Relaxed structures: P-3m1 MgBr2(0001) on Fm-3m Na2S(111)

13 cells of MgBr2(0001) on 9 of Na2S(111), with [2-750] along [10-1]; the film is strained by −0.4% and −0.4% in the plane and +0.7% along its normal. The learned potential PET-MAD placed the film on the substrate, for up to three pairs of terminations. DFT then relaxed up to 6 Å on each side of the interface, with the rest of the substrate held and the rest of the film rigid, and the same atoms of each slab alone.

The interface (78 Br, 39 Mg, 90 Na and 45 S atoms), relaxed in r2SCAN+rVV10:
252
Lattice="13.7374 0 0 -6.8687 11.8969 0 0 0 50.4" pbc="T T F"
Na 2.295 1.322 7.605
Na 6.874 1.322 7.605
Na 11.453 1.322 7.605
Na 0.005 5.288 7.605
Na 4.584 5.288 7.605
Na 9.163 5.288 7.605
Na -2.284 9.253 7.605
Na 2.295 9.253 7.605
Na 6.874 9.253 7.605
S 0.008 2.645 8.458
S 4.587 2.645 8.458
S 9.166 2.645 8.458
S -2.282 6.611 8.458
S 2.297 6.611 8.458
S 6.876 6.611 8.458
S -4.571 10.576 8.458
S 0.008 10.576 8.458
S 4.587 10.576 8.458
Na 0.011 0.006 9.435
Na 4.59 0.006 9.435
Na 9.169 0.006 9.435
Na -2.278 3.972 9.435
Na 2.301 3.972 9.435
Na 6.88 3.972 9.435
Na -4.568 7.937 9.435
Na 0.011 7.937 9.435
Na 4.59 7.937 9.435
Na -0.006 2.64 11.287
Na 4.573 2.64 11.287
Na 9.152 2.64 11.287
Na -2.296 6.606 11.287
Na 2.284 6.606 11.287
Na 6.863 6.606 11.287
Na -4.585 10.572 11.287
Na -0.006 10.572 11.287
Na 4.573 10.572 11.287
S 0 0 12.219
S 4.579 0 12.219
S 9.158 0 12.219
S -2.29 3.966 12.219
S 2.29 3.966 12.219
S 6.869 3.966 12.219
S -4.579 7.931 12.219
S 0 7.931 12.219
S 4.579 7.931 12.219
Na 2.29 1.322 13.154
Na 6.869 1.322 13.154
Na 11.448 1.322 13.154
Na 0 5.287 13.154
Na 4.579 5.287 13.154
Na 9.158 5.287 13.154
Na -2.29 9.253 13.154
Na 2.29 9.253 13.154
Na 6.869 9.253 13.154
Na 0 0 15.023
Na 4.579 0 15.023
Na 9.158 0 15.023
Na -2.29 3.966 15.023
Na 2.29 3.966 15.023
Na 6.869 3.966 15.023
Na -4.579 7.931 15.023
Na 0 7.931 15.023
Na 4.579 7.931 15.023
S 2.29 1.322 15.958
S 6.869 1.322 15.958
S 11.448 1.322 15.958
S 0 5.287 15.958
S 4.579 5.287 15.958
S 9.158 5.287 15.958
S -2.29 9.253 15.958
S 2.29 9.253 15.958
S 6.869 9.253 15.958
Na 0 2.644 16.892
Na 4.579 2.644 16.892
Na 9.158 2.644 16.892
Na -2.29 6.609 16.892
Na 2.29 6.609 16.892
Na 6.869 6.609 16.892
Na -4.579 10.575 16.892
Na 0 10.575 16.892
Na 4.579 10.575 16.892
Na 2.29 1.322 18.762
Na 6.869 1.322 18.762
Na 11.448 1.322 18.762
Na 0 5.287 18.762
Na 4.579 5.287 18.762
Na 9.158 5.287 18.762
Na -2.29 9.253 18.762
Na 2.29 9.253 18.762
Na 6.869 9.253 18.762
S 0.001 2.646 19.693
S 4.58 2.646 19.695
S 9.156 2.644 19.693
S -2.291 6.61 19.693
S 2.29 6.609 19.695
S 6.867 6.61 19.695
S -4.578 10.576 19.692
S 0.001 10.574 19.692
S 4.58 10.573 19.693
Na 0 0.001 20.641
Na 4.582 0.003 20.642
Na 9.159 0 20.641
Na -2.291 3.966 20.641
Na 2.292 3.966 20.646
Na 6.868 3.969 20.647
Na 0 7.929 20.642
Na 4.578 7.929 20.647
Na 9.155 7.933 20.643
Na 0.006 2.65 22.495
Na 9.15 2.649 22.495
Na 4.583 2.652 22.501
Na -2.295 6.612 22.496
Na 2.293 6.605 22.501
Na 6.862 6.61 22.502
Na -4.577 10.579 22.494
Na 0.002 10.574 22.494
Na 4.58 10.568 22.495
S 0.003 0.005 23.45
S 4.588 0.005 23.455
S 2.294 3.966 23.468
S 6.867 3.972 23.471
S 11.442 3.97 23.451
S -0.003 7.925 23.454
S 4.576 7.928 23.47
S 9.151 7.939 23.456
S 2.291 11.893 23.451
Na 2.293 1.323 24.299
Na 6.875 1.325 24.31
Na 11.447 1.324 24.25
Na -0.002 5.283 24.303
Na 4.579 5.288 24.342
Na 9.156 5.293 24.306
Na -2.29 9.256 24.314
Na 2.287 9.252 24.305
Na 6.863 9.259 24.305
Br 5.16 3.09 27.235
Br 2.512 5.86 27.237
Br 6.232 6.769 27.23
Br 7.792 0.363 27.292
Br 11.504 1.275 27.302
Br 1.458 2.168 27.274
Br 8.885 4.024 27.269
Br -1.164 4.945 27.294
Br -3.795 7.681 27.304
Br -0.129 8.612 27.313
Br 3.562 9.53 27.271
Br 7.28 10.415 27.289
Br -2.77 11.322 27.31
Mg 3.056 3.716 28.738
Mg 6.746 4.633 28.732
Mg 4.105 7.372 28.735
Mg 2.003 0.044 28.814
Mg 5.683 0.969 28.797
Mg 9.38 1.889 28.797
Mg -0.64 2.806 28.8
Mg 10.452 5.558 28.811
Mg 0.415 6.471 28.801
Mg 7.812 8.281 28.787
Mg -2.232 9.205 28.846
Mg 1.453 10.119 28.817
Mg 5.164 11.025 28.797
Br 4.638 5.241 30.241
Br -0.121 0.66 30.294
Br 3.578 1.597 30.289
Br 7.27 2.518 30.277
Br 10.979 3.412 30.294
Br 0.96 4.321 30.279
Br 8.318 6.147 30.284
Br -1.694 7.062 30.325
Br 2.012 7.978 30.292
Br 5.68 8.883 30.274
Br -4.362 9.808 30.321
Br -0.647 10.746 30.326
Br 3.048 11.651 30.296
Br 7.806 0.355 33.498
Br 11.505 1.27 33.498
Br 1.466 2.185 33.498
Br 5.164 3.1 33.498
Br 8.863 4.016 33.498
Br -1.176 4.931 33.498
Br 2.523 5.846 33.498
Br 6.221 6.761 33.498
Br -3.818 7.676 33.498
Br -0.119 8.591 33.498
Br 3.58 9.506 33.498
Br 7.278 10.421 33.498
Br -2.761 11.337 33.498
Mg 1.994 0.05 35.001
Mg 5.693 0.966 35.001
Mg 9.391 1.881 35.001
Mg -0.647 2.796 35.001
Mg 3.051 3.711 35.001
Mg 6.75 4.626 35.001
Mg 10.448 5.541 35.001
Mg 0.409 6.456 35.001
Mg 4.108 7.372 35.001
Mg 7.806 8.287 35.001
Mg -2.232 9.202 35.001
Mg 1.466 10.117 35.001
Mg 5.165 11.032 35.001
Br -0.12 0.66 36.504
Br 3.579 1.576 36.504
Br 7.277 2.491 36.504
Br 10.976 3.406 36.504
Br 0.937 4.321 36.504
Br 4.636 5.236 36.504
Br 8.334 6.151 36.504
Br -1.705 7.066 36.504
Br 1.994 7.982 36.504
Br 5.692 8.897 36.504
Br -4.347 9.812 36.504
Br -0.648 10.727 36.504
Br 3.05 11.642 36.504
Br 7.803 0.353 39.812
Br 11.502 1.268 39.812
Br 1.463 2.183 39.812
Br 5.161 3.098 39.812
Br 8.86 4.013 39.812
Br -1.179 4.928 39.812
Br 2.519 5.844 39.812
Br 6.218 6.759 39.812
Br -3.821 7.674 39.812
Br -0.122 8.589 39.812
Br 3.576 9.504 39.812
Br 7.275 10.419 39.812
Br -2.764 11.335 39.812
Mg 1.989 0.048 41.314
Mg 5.687 0.964 41.314
Mg 9.386 1.879 41.314
Mg -0.653 2.794 41.314
Mg 3.045 3.709 41.314
Mg 6.744 4.624 41.314
Mg 10.442 5.539 41.314
Mg 0.404 6.454 41.314
Mg 4.102 7.37 41.314
Mg 7.801 8.285 41.314
Mg -2.238 9.2 41.314
Mg 1.46 10.115 41.314
Mg 5.159 11.03 41.314
Br -0.123 0.659 42.824
Br 3.576 1.575 42.824
Br 7.274 2.49 42.824
Br 10.973 3.405 42.824
Br 0.934 4.32 42.824
Br 4.633 5.235 42.824
Br 8.331 6.15 42.824
Br -1.708 7.066 42.824
Br 1.991 7.981 42.824
Br 5.689 8.896 42.824
Br -4.35 9.811 42.824
Br -0.651 10.726 42.824
Br 3.047 11.641 42.824

The strained slab of P-3m1 MgBr2(0001) alone (78 Br and 39 Mg atoms), relaxed in r2SCAN+rVV10:
117
Lattice="13.7374 0 0 -6.8687 11.8969 0 0 0 28.8" pbc="T T F"
Br 7.811 0.35 6.583
Br 11.511 1.264 6.584
Br 1.473 2.178 6.582
Br 5.17 3.095 6.584
Br 8.869 4.011 6.583
Br -1.17 4.924 6.585
Br 2.529 5.84 6.583
Br 6.226 6.755 6.581
Br -3.816 7.67 6.582
Br -0.116 8.585 6.584
Br 3.584 9.503 6.583
Br 7.28 10.415 6.581
Br -2.758 11.33 6.582
Mg 1.996 0.045 8.092
Mg 5.695 0.961 8.091
Mg 9.395 1.877 8.091
Mg -0.641 2.791 8.092
Mg 3.054 3.708 8.091
Mg 6.754 4.624 8.091
Mg 10.452 5.54 8.092
Mg 0.414 6.454 8.092
Mg 4.112 7.37 8.092
Mg 7.808 8.284 8.091
Mg -2.231 9.198 8.092
Mg 1.469 10.114 8.092
Mg 5.168 11.028 8.092
Br -0.114 0.653 9.597
Br 3.583 1.568 9.594
Br 7.282 2.484 9.593
Br 10.984 3.4 9.593
Br 0.943 4.316 9.595
Br 4.642 5.23 9.594
Br 8.341 6.146 9.595
Br -1.698 7.061 9.596
Br 2 7.977 9.596
Br 5.699 8.892 9.597
Br -4.343 9.805 9.597
Br -0.644 10.719 9.595
Br 3.056 11.636 9.595
Br 7.812 0.355 12.892
Br 11.51 1.27 12.892
Br 1.471 2.185 12.892
Br 5.17 3.1 12.892
Br 8.868 4.016 12.892
Br -1.17 4.931 12.892
Br 2.528 5.846 12.892
Br 6.227 6.761 12.892
Br -3.812 7.676 12.892
Br -0.114 8.591 12.892
Br 3.585 9.506 12.892
Br 7.283 10.421 12.892
Br -2.756 11.337 12.892
Mg 2 0.05 14.395
Mg 5.698 0.966 14.395
Mg 9.397 1.881 14.395
Mg -0.642 2.796 14.395
Mg 3.057 3.711 14.395
Mg 6.755 4.626 14.395
Mg 10.454 5.541 14.395
Mg 0.415 6.456 14.395
Mg 4.113 7.372 14.395
Mg 7.812 8.287 14.395
Mg -2.227 9.202 14.395
Mg 1.471 10.117 14.395
Mg 5.17 11.032 14.395
Br -0.114 0.66 15.898
Br 3.584 1.576 15.898
Br 7.283 2.491 15.898
Br 10.981 3.406 15.898
Br 0.942 4.321 15.898
Br 4.641 5.236 15.898
Br 8.339 6.151 15.898
Br -1.699 7.066 15.898
Br 1.999 7.982 15.898
Br 5.698 8.897 15.898
Br -4.341 9.812 15.898
Br -0.643 10.727 15.898
Br 3.056 11.642 15.898
Br 7.808 0.353 19.206
Br 11.507 1.268 19.206
Br 1.468 2.183 19.206
Br 5.167 3.098 19.206
Br 8.865 4.013 19.206
Br -1.174 4.928 19.206
Br 2.525 5.844 19.206
Br 6.223 6.759 19.206
Br -3.815 7.674 19.206
Br -0.117 8.589 19.206
Br 3.582 9.504 19.206
Br 7.28 10.419 19.206
Br -2.759 11.335 19.206
Mg 1.994 0.048 20.709
Mg 5.693 0.964 20.709
Mg 9.391 1.879 20.709
Mg -0.648 2.794 20.709
Mg 3.051 3.709 20.709
Mg 6.749 4.624 20.709
Mg 10.448 5.539 20.709
Mg 0.409 6.454 20.709
Mg 4.108 7.37 20.709
Mg 7.806 8.285 20.709
Mg -2.233 9.2 20.709
Mg 1.466 10.115 20.709
Mg 5.164 11.03 20.709
Br -0.117 0.659 22.219
Br 3.581 1.575 22.219
Br 7.28 2.49 22.219
Br 10.978 3.405 22.219
Br 0.939 4.32 22.219
Br 4.638 5.235 22.219
Br 8.336 6.15 22.219
Br -1.702 7.066 22.219
Br 1.996 7.981 22.219
Br 5.695 8.896 22.219
Br -4.344 9.811 22.219
Br -0.646 10.726 22.219
Br 3.053 11.641 22.219
